Relaxed structures: Pm-3m PbTiO3(100) on I41/a SrWO4(001)

2 cells of PbTiO3(100) on 1 of SrWO4(001), with [01-1] along [100]; the film is strained by −2.7% and −2.7% in the plane and +2.5% along its normal. The learned potential PET-MAD placed the film on the substrate, for up to three pairs of terminations. DFT then relaxed up to 6 Å on each side of the interface, with the rest of the substrate held and the rest of the film rigid, and the same atoms of each slab alone.

The interface (58 O, 10 Pb, 7 Sr, 10 Ti and 7 W atoms), relaxed in r2SCAN+rVV10:
92
Lattice="5.4062 0 0 0 5.4062 0 0 0 53.76" pbc="T T F"
O 4.549 1.18 7.035
O 0.85 4.234 7.033
W 5.401 0.002 8.034
Sr 2.697 2.704 7.986
O 1.288 0.875 8.953
O 4.111 4.533 8.951
O 4.134 1.89 9.94
O 1.267 3.517 9.941
Sr 2.701 0 10.914
W 5.404 2.703 10.902
O 0.777 1.449 11.901
O 4.627 3.958 11.902
O 3.48 1.431 12.901
O 1.926 3.975 12.901
Sr 0 0 13.89
W 2.703 2.703 13.89
O 1.431 1.926 14.878
O 3.975 3.48 14.878
O 3.975 0.777 15.862
O 1.431 4.629 15.862
W 2.703 0 16.85
Sr 0 2.703 16.85
O 1.926 1.272 17.839
O 3.48 4.134 17.839
O 4.629 1.272 18.823
O 0.777 4.134 18.823
W 0 0 19.811
Sr 2.703 2.703 19.811
O 1.272 0.777 20.799
O 4.134 4.629 20.799
O 4.168 1.912 21.794
O 1.245 3.489 21.799
W 0.004 2.697 22.805
Sr 2.708 5.402 22.755
O 0.852 1.456 23.779
O 4.58 3.95 23.78
O 3.605 1.431 24.665
O 1.845 3.981 24.705
W 2.733 2.697 25.591
Sr 0.015 0 25.785
O 1.583 1.827 26.619
O 3.909 3.537 26.616
O 0.016 0.039 28.26
O 2.722 5.366 28.634
Ti 1.319 1.334 28.755
O 0.089 2.749 28.825
Ti 4.026 4.035 28.765
O 2.779 2.653 28.911
Pb 4.017 1.346 30.615
Pb 1.351 4.007 30.605
O 1.314 1.18 30.664
O 4.172 4.188 30.671
O 2.619 2.805 32.616
O 2.898 0.126 32.728
Ti 1.348 1.311 32.716
O 5.315 2.539 32.676
Ti 4.068 4.048 32.716
O 0.2 5.22 32.771
O 1.383 1.323 34.696
Pb 4.086 1.323 34.696
Pb 1.383 4.026 34.696
O 4.086 4.026 34.696
Ti 1.383 1.323 36.709
O 0.032 2.675 36.709
O 2.735 2.675 36.709
Ti 4.086 4.026 36.709
O 0.032 5.378 36.709
O 2.735 5.378 36.709
O 1.383 1.323 38.723
Pb 4.086 1.323 38.723
Pb 1.383 4.026 38.723
O 4.086 4.026 38.723
Ti 1.383 1.323 40.736
O 0.032 2.675 40.736
O 2.735 2.675 40.736
Ti 4.086 4.026 40.736
O 0.032 5.378 40.736
O 2.735 5.378 40.736
O 1.325 1.297 42.736
Pb 4.229 1.386 42.717
O 4.028 4 42.736
Pb 1.525 4.089 42.717
O 2.692 2.676 44.748
O 5.395 5.379 44.748
Ti 1.453 1.376 44.803
O 5.339 2.587 44.806
Ti 4.156 4.079 44.803
O 2.636 5.29 44.806
O 1.301 1.251 46.715
Pb 4.371 1.565 46.728
O 4.004 3.954 46.715
Pb 1.668 4.268 46.728

The strained slab of Pm-3m PbTiO3(100) alone (30 O, 10 Pb and 10 Ti atoms), relaxed in r2SCAN+rVV10:
50
Lattice="5.4062 0 0 0 5.4062 0 0 0 32" pbc="T T F"
O 2.794 2.607 6.969
O 0.079 2.668 6.975
O 2.722 5.31 6.974
O 0.03 5.372 6.97
Ti 1.406 1.324 7.129
Ti 4.11 4.026 7.129
Pb 4.106 1.318 8.84
Pb 1.407 4.023 8.842
O 1.409 1.301 8.987
O 4.108 4.005 8.987
O 2.916 0.11 11.02
O 5.297 2.491 11.021
O 2.6 2.813 11.019
O 0.22 5.194 11.019
Ti 1.405 1.325 11.053
Ti 4.113 4.027 11.054
O 1.407 1.312 13.012
Pb 4.11 1.312 13.012
Pb 1.407 4.015 13.012
O 4.11 4.015 13.012
Ti 1.407 1.312 15.025
O 0.055 2.663 15.025
O 2.758 2.663 15.025
Ti 4.11 4.015 15.025
O 0.055 5.366 15.025
O 2.758 5.366 15.025
O 1.407 1.312 17.039
Pb 4.11 1.312 17.039
Pb 1.407 4.015 17.039
O 4.11 4.015 17.039
Ti 1.407 1.312 19.052
O 0.055 2.663 19.052
O 2.758 2.663 19.052
Ti 4.11 4.015 19.052
O 0.055 5.366 19.052
O 2.758 5.366 19.052
Pb 4.252 1.375 21.033
Pb 1.549 4.078 21.033
O 1.349 1.286 21.052
O 4.052 3.989 21.052
Ti 1.477 1.364 23.119
O 5.363 2.575 23.122
O 2.715 2.664 23.064
Ti 4.18 4.067 23.119
O 2.659 5.278 23.122
O 0.012 5.367 23.064
O 1.325 1.239 25.031
Pb 4.394 1.553 25.044
O 4.028 3.942 25.031
Pb 1.691 4.257 25.044

The interface (58 O, 10 Pb, 7 Sr, 10 Ti and 7 W atoms), relaxed in r2SCAN+rVV10:
92
Lattice="5.4062 0 0 0 5.4062 0 0 0 53.76" pbc="T T F"
O 4.549 1.18 6.802
O 0.85 4.234 6.801
W 5.401 0.002 7.802
Sr 2.697 2.704 7.753
O 1.288 0.875 8.72
O 4.111 4.533 8.719
O 4.134 1.89 9.708
O 1.267 3.517 9.709
Sr 2.701 0 10.682
W 5.404 2.703 10.67
O 0.777 1.449 11.669
O 4.627 3.958 11.669
O 3.48 1.431 12.669
O 1.926 3.975 12.669
Sr 0 0 13.657
W 2.703 2.703 13.657
O 1.431 1.926 14.646
O 3.975 3.48 14.646
O 3.975 0.777 15.629
O 1.431 4.629 15.629
W 2.703 0 16.618
Sr 0 2.703 16.618
O 1.926 1.272 17.606
O 3.48 4.134 17.606
O 4.629 1.272 18.59
O 0.777 4.134 18.59
W 0 0 19.579
Sr 2.703 2.703 19.579
O 1.272 0.777 20.567
O 4.134 4.629 20.567
O 4.164 1.915 21.574
O 1.24 3.483 21.569
Sr 2.708 5.397 22.527
W 0.005 2.692 22.583
O 0.838 1.432 23.548
O 4.565 3.933 23.564
O 1.814 3.994 24.439
O 3.589 1.364 24.481
W 2.694 2.688 25.324
Sr 0.004 5.375 25.571
O 1.49 1.881 26.334
O 3.854 3.527 26.359
Pb 0.169 2.635 28.737
O 5.316 5.094 28.708
Pb 2.887 5.18 28.737
O 2.539 2.851 28.856
O 1.565 0.967 30.61
O 4.269 1.52 30.625
Ti 2.729 2.591 30.693
O 3.686 4.283 30.74
Ti 0.031 5.272 30.675
O 0.962 3.647 30.787
O 2.635 2.595 32.738
O 5.333 5.335 32.721
Pb 5.403 2.578 32.789
Pb 2.711 5.289 32.778
O 1.304 1.248 34.764
O 4.007 1.248 34.764
Ti 2.656 2.6 34.764
O 1.304 3.951 34.764
O 4.007 3.951 34.764
Ti 5.359 5.303 34.764
O 2.656 2.6 36.777
Pb 5.359 2.6 36.777
Pb 2.656 5.303 36.777
O 5.359 5.303 36.777
O 1.304 1.248 38.791
O 4.007 1.248 38.791
Ti 2.656 2.6 38.791
O 1.304 3.951 38.791
O 4.007 3.951 38.791
Ti 5.359 5.303 38.791
O 2.656 2.6 40.804
Pb 5.359 2.6 40.804
Pb 2.656 5.303 40.804
O 5.359 5.303 40.804
O 1.328 1.207 42.792
O 4.003 1.214 42.788
Ti 2.646 2.633 42.761
O 1.3 3.917 42.788
O 4.031 3.91 42.792
Ti 5.349 5.336 42.761
O 2.666 2.561 44.823
O 5.37 5.264 44.823
Pb 5.338 2.684 44.94
Pb 2.634 5.387 44.94
Ti 2.645 2.648 46.679
Ti 5.348 5.351 46.679
O 1.33 1.195 46.836
O 4.005 1.199 46.848
O 1.302 3.902 46.848
O 4.033 3.898 46.836

The strained slab of Pm-3m PbTiO3(100) alone (30 O, 10 Pb and 10 Ti atoms), relaxed in r2SCAN+rVV10:
50
Lattice="5.4062 0 0 0 5.4062 0 0 0 32" pbc="T T F"
Pb 0.216 2.641 6.943
Pb 2.919 5.2 6.944
O 2.593 2.838 7.016
O 5.296 5.003 7.017
O 1.604 0.925 8.796
O 4.307 1.509 8.796
Ti 2.754 2.591 8.889
Ti 0.052 5.251 8.889
O 0.982 3.586 8.985
O 3.685 4.255 8.985
O 2.66 2.534 10.941
O 5.362 5.307 10.941
Pb 0.004 2.554 11.001
Pb 2.709 5.286 11.001
O 1.319 1.218 12.974
O 4.022 1.218 12.974
Ti 2.67 2.569 12.974
O 1.319 3.921 12.974
O 4.022 3.921 12.974
Ti 5.373 5.272 12.974
O 2.67 2.569 14.988
Pb 5.373 2.569 14.988
Pb 2.67 5.272 14.988
O 5.373 5.272 14.988
O 1.319 1.218 17.001
O 4.022 1.218 17.001
Ti 2.67 2.569 17.001
O 1.319 3.921 17.001
O 4.022 3.921 17.001
Ti 5.373 5.272 17.001
O 2.67 2.569 19.015
Pb 5.373 2.569 19.015
Pb 2.67 5.272 19.015
O 5.373 5.272 19.015
O 1.343 1.176 21.002
O 4.017 1.183 20.998
Ti 2.66 2.602 20.971
O 1.314 3.886 20.998
O 4.046 3.879 21.002
Ti 5.363 5.305 20.971
O 2.681 2.53 23.033
O 5.384 5.233 23.033
Pb 5.352 2.653 23.151
Pb 2.649 5.356 23.151
Ti 2.659 2.617 24.889
Ti 5.363 5.32 24.889
O 1.345 1.164 25.046
O 4.048 3.867 25.046
O 4.019 1.168 25.059
O 1.316 3.871 25.059
